Relaxed surfaces of La2Sr3Pb3 (P63/mcm)

Miller indices refer to the conventional cell with roughly a = 9.6 Å, c = 7.5 Å. A slab's termination, or an adsorbate's site, needn't be the most stable one. Unless it was free, the lattice is the bulk crystal's, which may come from another functional.

A (0001) slab (16 La, 24 Pb and 24 Sr atoms), relaxed in r2SCAN:
64
Lattice="9.6724 0 0 0 16.7531 0 0 0 30.693" pbc="T T F"
La 4.577 2.805 8.081
La 4.577 13.948 8.081
Pb 5.743 0 9.41
Sr 8.374 2.15 9.578
Pb 6.466 4.967 9.602
Pb 6.466 11.786 9.602
Sr 8.374 14.603 9.578
Sr 7.197 8.377 9.677
Pb 1.903 3.207 9.752
Pb 1.903 13.547 9.752
Sr 2.437 0 10.175
Sr 3.383 6.185 10.16
Sr 3.383 10.568 10.16
Pb 0.781 8.377 10.385
La 9.411 5.329 11.31
La 9.411 11.424 11.31
La 4.898 2.795 11.74
La 4.898 13.959 11.74
Pb 8.679 8.377 13.02
Sr 7.227 0 13.33
Sr 1.241 2.187 13.499
Pb 2.957 5.066 13.501
Sr 6.087 6.22 13.477
Sr 6.087 10.533 13.477
Pb 2.957 11.687 13.501
Sr 1.241 14.566 13.499
Pb 3.828 0 13.579
Pb 7.739 3.275 13.564
Sr 2.336 8.377 13.576
Pb 7.739 13.478 13.564
La 0.091 5.584 15.229
La 0.091 11.169 15.229
La 4.745 2.792 15.464
La 4.745 13.961 15.464
Sr 2.5 0 17.117
Pb 6.769 5.101 17.129
Pb 1.008 8.377 17.114
Pb 6.769 11.652 17.129
Sr 8.421 2.156 17.216
Pb 1.879 3.311 17.192
Sr 3.595 6.19 17.194
Sr 3.595 10.563 17.194
Pb 1.879 13.443 17.192
Sr 8.421 14.597 17.216
Sr 7.281 8.377 17.363
Pb 5.829 0 17.673
La 9.611 5.582 18.953
La 9.611 11.171 18.953
La 5.098 3.047 19.383
La 5.098 13.706 19.383
Pb 4.056 0 20.308
Sr 1.453 2.192 20.533
Sr 2.399 8.377 20.518
Sr 1.453 14.561 20.533
Pb 2.933 5.17 20.941
Pb 2.933 11.583 20.941
Sr 7.312 0 21.016
Pb 8.043 3.409 21.091
Sr 6.134 6.226 21.115
Sr 6.134 10.527 21.115
Pb 8.043 13.344 21.091
Pb 8.766 8.377 21.283
La 0.259 5.572 22.612
La 0.259 11.182 22.612

A (0001) slab (8 La, 12 Pb and 12 Sr atoms), relaxed in r2SCAN with the first 16 atoms held:
32
Lattice="9.6724 0 0 -4.8362 8.3766 0 0 0 28.8114" pbc="T T F"
La 4.836 2.792 11.583
La 0 5.584 11.583
Pb 3.765 0 13.465
Sr 7.109 0 13.465
Sr 1.282 2.22 13.465
Pb -1.883 3.261 13.465
Pb 2.954 5.116 13.465
Sr -3.554 6.156 13.465
La 4.836 2.792 15.347
La 0 5.584 15.347
Sr 2.564 0 17.228
Pb 5.907 0 17.228
Sr -1.282 2.22 17.228
Pb 1.883 3.261 17.228
Pb -2.954 5.116 17.228
Sr 3.554 6.156 17.228
La 4.836 2.792 7.985
La 0 5.584 7.985
Pb 5.768 0 9.383
Pb 1.952 3.381 9.383
Pb -2.884 4.995 9.383
Sr 2.418 0 10.005
Sr -1.209 2.094 10.005
Sr 3.627 6.282 10.005
La 4.836 2.792 19.207
La 0 5.584 19.207
Pb 3.621 0 20.55
Pb -1.81 3.136 20.55
Pb 3.026 5.241 20.55
Sr 6.93 0 21.096
Sr 1.371 2.375 21.096
Sr -3.465 6.001 21.096

A (10-10) slab (8 La, 12 Pb and 12 Sr atoms), relaxed in r2SCAN with the first 12 atoms held:
32
Lattice="7.5265 0 0 0 9.6724 0 0 0 30.1728" pbc="T T F"
Sr 1.882 1.282 11.756
Sr 5.645 8.39 11.756
Sr 5.645 2.564 13.976
Pb 1.882 3.765 13.976
Pb 5.645 5.907 13.976
Sr 1.882 7.109 13.976
Sr 1.882 1.282 16.197
Sr 5.645 8.39 16.197
La 0 4.836 16.768
La 3.763 4.836 16.768
Pb 5.645 1.883 17.237
Pb 1.882 7.79 17.237
Sr 5.645 3.599 7.757
Sr 1.882 6.073 7.757
La 0 0 8.673
La 3.763 0 8.673
Pb 1.882 2.869 8.656
Pb 5.645 6.803 8.656
Pb 5.645 1.901 10.69
Pb 1.882 7.771 10.69
La 0 4.836 11.125
La 3.763 4.836 11.125
Pb 1.882 2.919 19.161
Pb 5.645 6.753 19.161
La 0 0 19.551
La 3.763 0 19.551
Sr 5.645 3.625 20.137
Sr 1.882 6.048 20.137
Pb 5.645 1.153 22.203
Pb 1.882 8.519 22.203
Sr 1.882 2.076 22.496
Sr 5.645 7.596 22.496

A (11-22) slab (16 La, 24 Pb and 24 Sr atoms), relaxed in r2SCAN:
64
Lattice="12.2558 0 0 0 16.7531 0 0 0 26.2045" pbc="T T F"
Pb 0.26 0 8.182
Sr 5.578 2.09 8.233
Sr 5.578 14.663 8.233
Pb 10.839 5.079 8.42
Pb 10.839 11.674 8.42
La 1.242 3.161 8.641
La 1.242 13.593 8.641
Sr 4.655 8.377 8.697
Sr 10.875 8.377 8.707
La 7.571 5.511 8.819
La 7.571 11.242 8.819
Pb 4.21 5.029 8.991
Pb 4.21 11.724 8.991
Pb 3.19 0 9.312
Sr 9.972 2.06 9.493
Sr 9.972 14.694 9.493
Pb 7.832 8.377 10.417
Sr 1.735 6.247 10.965
Sr 1.735 10.506 10.965
Pb 7.324 3.253 11.31
Pb 7.324 13.5 11.31
La 3.709 2.799 11.635
La 9.987 5.551 11.594
La 9.987 11.202 11.594
La 3.709 13.954 11.635
Sr 0.819 0 11.698
Sr 6.99 0 11.846
Pb 0.343 3.335 11.953
Pb 0.343 13.418 11.953
Sr 5.897 6.196 12.26
Sr 5.897 10.557 12.26
Pb 11.898 8.377 12.487
Pb 4.175 0 13.717
Sr 10.176 2.181 13.944
Sr 10.176 14.572 13.944
Pb 3.474 5.041 14.251
Pb 3.474 11.712 14.251
Sr 9.083 8.377 14.359
Sr 2.998 8.377 14.507
La 6.085 2.826 14.61
La 0.107 5.578 14.569
La 0.107 11.175 14.569
La 6.085 13.928 14.61
Pb 8.749 5.123 14.894
Pb 8.749 11.63 14.894
Sr 2.081 2.13 15.239
Sr 2.081 14.623 15.239
Pb 8.241 0 15.787
Sr 6.1 6.317 16.711
Sr 6.1 10.436 16.711
Pb 0.627 8.377 16.893
Pb 11.862 3.347 17.214
Pb 11.862 13.406 17.214
La 8.502 2.866 17.385
La 8.502 13.888 17.385
Sr 5.198 0 17.498
Sr 11.418 0 17.507
La 2.575 5.216 17.563
La 2.575 11.537 17.563
Pb 5.234 3.298 17.784
Pb 5.234 13.455 17.784
Sr 10.495 6.287 17.972
Pb 3.557 8.377 18.022
Sr 10.495 10.467 17.972

A (10-12) slab (12 La, 18 Pb and 18 Sr atoms), relaxed in r2SCAN:
48
Lattice="9.6724 0 0 0 18.3661 0 0 0 25.178" pbc="T T F"
Pb 7.961 2.379 8.155
Pb 6.548 11.562 8.155
Sr 1.401 1.247 8.441
Sr 3.435 10.43 8.441
La 9.646 5.073 8.692
La 4.863 14.256 8.692
Sr 7.264 8.447 9.205
Sr 7.244 17.63 9.205
Pb 0.978 8.297 9.267
Pb 3.858 17.48 9.267
La 5.093 2.297 9.722
La 9.416 11.48 9.722
Sr 3.619 6.575 10.376
Sr 1.218 15.758 10.376
Pb 6.803 5.296 10.5
Pb 7.706 14.479 10.5
Pb 2.1 3.695 10.923
Pb 2.736 12.878 10.923
Sr 8.607 2.626 11.611
Sr 5.901 11.809 11.611
La 9.507 6.713 12.051
La 5.001 15.896 12.051
Sr 2.662 0.771 12.589
Pb 6.022 0.771 12.589
Sr 2.174 9.954 12.589
Pb 8.487 9.954 12.589
La 5.001 4.012 13.127
La 9.507 13.195 13.127
Sr 5.901 8.1 13.567
Sr 8.607 17.283 13.567
Pb 2.736 7.031 14.255
Pb 2.1 16.214 14.255
Pb 7.706 5.429 14.678
Pb 6.803 14.612 14.678
Sr 1.218 4.15 14.802
Sr 3.619 13.333 14.802
La 9.416 8.428 15.456
La 5.093 17.611 15.456
Pb 3.858 2.428 15.911
Pb 0.978 11.611 15.911
Sr 7.244 2.278 15.973
Sr 7.264 11.461 15.973
La 4.863 5.652 16.486
La 9.646 14.835 16.486
Sr 1.401 0.295 16.737
Sr 3.435 9.478 16.737
Pb 6.548 8.346 17.023
Pb 7.961 17.529 17.023
